Relaxed surfaces of CoIn2 (Fddd)

Miller indices refer to the conventional cell with roughly a = 5.2 Å, b = 9.4 Å, c = 17.6 Å. A slab's termination, or an adsorbate's site, needn't be the most stable one. Unless it was free, the lattice is the bulk crystal's, which may come from another functional.

A (011) slab (12 Co and 24 In atoms), relaxed in PBEsol:
36
Lattice="5.1597 0 0 0 9.9466 0 0 0 25.2469" pbc="T T F"
In 1.814 2.548 7.115
In 0.766 7.521 7.115
In 4.318 4.782 7.521
In 3.421 9.755 7.521
Co 4.404 2.205 7.778
Co 3.336 7.178 7.778
In 0.734 0.564 9.243
In 1.845 5.537 9.243
Co 0.466 3.305 9.427
Co 2.114 8.278 9.427
In 3.044 2.771 9.913
In 4.695 7.745 9.913
In 4.53 4.954 11.269
In 3.209 9.927 11.269
Co 1.946 4.395 11.69
Co 0.634 9.369 11.69
In 0.635 2.099 11.842
In 1.945 7.073 11.842
In 3.215 2.874 13.405
In 4.525 7.847 13.405
Co 4.526 0.578 13.557
Co 3.214 5.551 13.557
In 1.951 0.019 13.978
In 0.629 4.992 13.978
In 0.464 2.202 15.334
In 2.115 7.175 15.334
Co 3.046 1.668 15.82
Co 4.694 6.641 15.82
In 3.314 4.41 16.004
In 4.425 9.383 16.004
Co 1.824 2.768 17.469
Co 0.756 7.742 17.469
In 1.738 0.191 17.726
In 0.842 5.165 17.726
In 4.394 2.426 18.132
In 3.346 7.399 18.132

A (011) slab (12 Co and 24 In atoms), relaxed in PBEsol:
36
Lattice="5.1597 0 0 0 9.9466 0 0 0 25.2139" pbc="T T F"
In 1.542 1.432 7.042
In 1.037 6.406 7.042
In 4.412 3.609 7.302
In 3.327 8.582 7.302
Co 1.829 3.969 7.663
Co 0.751 8.942 7.663
In 4.398 0.588 9.238
In 3.342 5.561 9.238
Co 0.74 4.919 9.484
Co 1.84 9.892 9.484
In 1.992 2.581 9.813
In 0.588 7.554 9.813
In 4.556 3.496 11.267
In 3.184 8.47 11.267
Co 3.283 1.206 11.606
Co 4.457 6.179 11.606
In 0.683 0.549 11.858
In 1.897 5.523 11.858
In 1.897 2.793 13.356
In 0.683 7.767 13.356
Co 4.457 2.137 13.608
Co 3.283 7.11 13.608
In 4.556 4.819 13.947
In 3.184 9.793 13.947
In 0.588 0.762 15.401
In 1.992 5.735 15.401
Co 0.74 3.397 15.73
Co 1.84 8.37 15.73
In 3.342 2.755 15.976
In 4.398 7.728 15.976
Co 1.829 4.347 17.551
Co 0.751 9.32 17.551
In 4.412 4.707 17.912
In 3.327 9.681 17.912
In 1.037 1.91 18.172
In 1.542 6.884 18.172

A (111) slab (12 Co and 24 In atoms), relaxed in PBEsol:
36
Lattice="5.3433 0 0 1.2456 9.0633 0 0 0 27.158" pbc="T T F"
In 2.747 1.279 7.467
In 2.588 4.364 7.736
In 4.027 7.24 8.063
Co 5.229 4.891 8.376
In 5.405 2.331 8.721
In 1.302 6.889 9.182
Co 1.326 0.038 9.308
Co 4.166 0.144 9.368
Co 1.218 4.393 10.185
In 2.589 2.031 10.495
In 3.83 4.85 10.481
In 4.052 7.935 11.232
In 0.133 0.097 11.652
In 5.466 3.136 12.267
In 1.45 6.017 12.284
Co 2.769 3.635 12.554
In 2.893 1.164 13.456
Co 5.409 7.88 13.564
Co 2.787 7.994 13.594
In 4.057 5.647 13.702
Co 4.181 3.175 14.604
In 0.157 0.794 14.874
In 1.484 3.675 14.891
In 1.474 6.714 15.506
In 4.144 7.939 15.926
In 3.119 1.96 16.677
In 4.361 4.78 16.663
Co 0.388 2.418 16.973
Co 2.784 6.667 17.79
Co 5.624 6.773 17.85
In 1.55 8.985 17.976
In 1.545 4.479 18.437
Co 1.721 1.919 18.782
In 4.169 8.634 19.095
In 4.362 2.447 19.422
In 4.203 5.532 19.691

A (001) slab (8 Co and 16 In atoms), relaxed in PBEsol with the first 12 atoms held:
24
Lattice="5.1597 0 0 2.5798 4.6793 0 0 0 30.3208" pbc="T T F"
In 3.225 3.509 11.559
Co 1.935 1.17 12.119
Co 5.805 3.509 12.24
In 4.515 1.17 12.8
In 1.935 2.652 14.374
In 4.515 4.367 14.374
In 4.515 1.17 15.947
Co 3.225 3.509 16.507
Co 1.935 1.17 16.628
In 5.805 3.509 17.189
In 0.645 0.312 18.762
In 3.225 2.027 18.762
In 1.935 1.17 7.121
Co 4.515 1.17 7.94
In 3.225 3.509 7.92
Co 5.805 3.509 7.877
In 3.21 0.317 9.995
In 5.82 2.023 9.995
In 5.805 3.509 20.312
Co 4.515 1.17 20.908
Co 3.225 3.509 20.972
In 1.935 1.17 21.635
In 4.517 2.686 23.174
In 7.093 4.333 23.174

A (010) slab (12 Co and 24 In atoms), relaxed in PBEsol:
36
Lattice="5.1597 0 0 2.5798 8.7772 0 0 0 27.7533" pbc="T T F"
In 0.645 2.194 7.257
In 4.411 4.994 7.863
In 4.618 8.172 7.863
Co 4.651 0.173 8.318
Co 1.798 4.215 8.318
In 3.225 2.194 8.834
In 1.935 6.583 9.182
Co 3.076 4.461 10.319
Co 5.953 8.705 10.319
In 0.823 0.599 10.445
In 5.627 3.79 10.445
In 4.515 6.583 11.182
In 3.225 2.194 11.853
In 1.944 5.026 12.691
In 7.086 8.14 12.691
Co 1.943 0.056 12.751
Co 4.507 4.332 12.751
In 0.645 2.194 13.567
In 4.515 6.583 14.187
Co 5.813 4.445 15.003
Co 3.217 8.721 15.003
In 3.233 0.637 15.062
In 3.216 3.751 15.062
In 1.935 6.583 15.901
In 0.645 2.194 16.571
In 4.693 4.987 17.308
In 4.337 8.179 17.308
Co 4.366 0.072 17.434
Co 2.083 4.317 17.434
In 3.225 2.194 18.571
In 1.935 6.583 18.919
Co 3.361 4.562 19.435
Co 5.668 8.604 19.435
In 0.542 0.605 19.89
In 5.908 3.783 19.89
In 4.515 6.583 20.497
